Relaxed structures from a DFT study of the aqueous cleavage of the Si-O bond of Si(OH)2F-OSiH3 (a cluster model of SiO2) by OH⁻; 1 further explicit water

They can include metastable forms and fragments. Learned potentials proposed many of the starting structures.

The reactants' complex (1 F, 8 H, 5 O and 2 Si atoms, charge -1, singlet), relaxed in B3LYP-D4 in a continuum of water:
16
pbc="F F F"
O -0.803 -1.234 -0.922
Si -0.618 0.312 -0.727
O 0.681 0.809 0.149
F -0.467 1.066 -2.177
O -1.905 1.09 -0.056
Si -2.273 2.174 1.121
O 2.806 -0.894 0.163
O 1.182 -2.887 -0.69
H 0.38 -2.265 -0.772
H 1.487 0.23 0.145
H -3.729 2.441 1.057
H -1.531 3.444 0.917
H -1.932 1.628 2.459
H 3.457 -0.709 -0.531
H 0.956 -3.508 0.018
H 2.31 -1.696 -0.153

The products' complex (1 F, 8 H, 5 O and 2 Si atoms, charge -1, singlet), relaxed in B3LYP-D4 in a continuum of water:
16
pbc="F F F"
O 1.136 -0.842 0.771
Si 1.829 0.605 0.807
O 3.116 0.651 1.815
F 2.534 0.907 -0.62
O -1.164 -1.074 -0.172
Si -1.404 -1.598 -1.679
O 0.812 1.828 1.128
O -1.734 1.358 0.556
H 0.168 -0.961 0.364
H 2.966 0.494 2.759
H -2.192 -0.626 -2.5
H -0.122 -1.829 -2.416
H -2.154 -2.892 -1.734
H -0.161 1.712 0.912
H -1.598 0.408 0.228
H -2.033 1.859 -0.217

An intermediate (1 F, 8 H, 5 O and 2 Si atoms, charge -1, singlet), relaxed in B3LYP-D4 in a continuum of water:
16
pbc="F F F"
O 0.628 1.505 1.069
Si 0.23 0.939 -0.466
O -1.309 1.194 -1.101
F 0.746 2.488 -1.152
O -0.279 -0.584 0.221
Si -1.608 -1.511 0.021
O 1.404 0.157 -1.385
O 1.65 -1.678 1.835
H 0.999 2.398 1.046
H -1.384 2.017 -1.604
H -1.376 -2.785 0.753
H -1.864 -1.843 -1.405
H -2.833 -0.883 0.581
H 1.928 0.775 -1.915
H 2.103 -0.927 2.245
H 0.965 -1.263 1.256
